Relaxed point defects in Gd2Pd2O7 (Imma)

Each is one defect in a periodic cell, named by the atoms that it adds and removes. Nearby atoms may have rearranged, and its site needn't be the most stable one. Unless it was free, the lattice is the bulk crystal's, which may come from another functional.

One O vacancy (Gd16O55Pd16), relaxed in r2SCAN:
87
Lattice="7.254 0 7.2447 7.254 0 -7.2447 0 10.1566 -21.7342" pbc="T T T"
O 7.254 7.703 -22.702
O 5.172 9.012 -22.113
O 9.336 9.012 -22.113
Gd 7.254 10.131 -21.724
O 3.635 9.082 -20.017
O 10.873 9.082 -20.017
O 7.254 6.115 -19.843
Gd 5.427 7.609 -19.807
Gd 9.081 7.609 -19.807
O 7.254 9.065 -19.791
O 5.658 6.269 -17.788
O 8.85 6.269 -17.788
O 1.596 8.966 -17.788
O 12.912 8.966 -17.788
O 5.66 8.973 -17.726
O 8.848 8.973 -17.726
O 3.627 7.617 -17.192
O 10.881 7.617 -17.192
Pd 5.402 7.575 -16.311
Pd 9.106 7.575 -16.311
Pd 1.852 7.66 -16.311
Pd 12.656 7.66 -16.311
O 7.254 7.531 -15.457
O 5.172 6.223 -14.868
O 9.336 6.223 -14.868
O 2.098 6.373 -14.817
O 12.41 6.373 -14.817
O 5.156 8.862 -14.817
O 9.352 8.862 -14.817
Gd 7.254 9.852 -14.686
Gd 7.254 5.104 -14.479
O 3.635 6.153 -12.773
O 10.873 6.153 -12.773
Gd 5.427 7.626 -12.562
Gd 9.081 7.626 -12.562
O 7.254 9.12 -12.599
O 7.254 6.17 -12.546
O 5.703 3.866 -11.228
O 8.805 3.866 -11.228
Gd 3.621 4.922 -10.954
Gd 10.887 4.922 -10.954
Pd 0 5.075 -10.86
Pd 7.254 5.076 -10.854
O 5.66 6.261 -10.481
O 8.848 6.261 -10.481
O 7.254 1.083 -9.153
O 7.254 3.995 -9.153
Gd 5.455 2.539 -8.953
Gd 9.053 2.539 -8.953
O 3.651 4.015 -8.943
O 10.857 4.015 -8.943
Gd 7.254 5.383 -7.441
Pd 3.671 5.074 -7.236
Pd 10.837 5.074 -7.236
O 5.393 1.185 -6.911
O 9.115 1.185 -6.911
O 2.084 3.871 -6.889
O 5.393 3.893 -6.911
O 9.115 3.893 -6.911
O 12.425 3.871 -6.889
Pd 1.803 2.539 -5.443
Pd 5.618 2.539 -5.44
Pd 8.89 2.539 -5.44
Pd 12.705 2.539 -5.443
O 3.623 2.539 -4.603
O 10.885 2.539 -4.603
O 1.551 1.212 -3.983
O 5.721 1.227 -3.956
O 8.787 1.227 -3.956
O 12.957 1.212 -3.983
O 5.721 3.851 -3.956
O 8.787 3.851 -3.956
Gd 3.633 0.156 -3.709
Gd 10.875 0.156 -3.709
Pd 7.254 0.003 -3.616
O 7.254 1.066 -1.895
O 7.254 4.012 -1.895
O 3.603 1.064 -1.699
O 10.905 1.064 -1.699
Gd 5.449 2.539 -1.744
Gd 9.059 2.539 -1.744
Pd 3.583 0.004 0.009
Pd 10.925 0.004 0.009
O 5.171 1.207 0.355
O 9.338 1.207 0.355
O 7.254 2.539 0.899
Pd 7.254 0.002 3.636
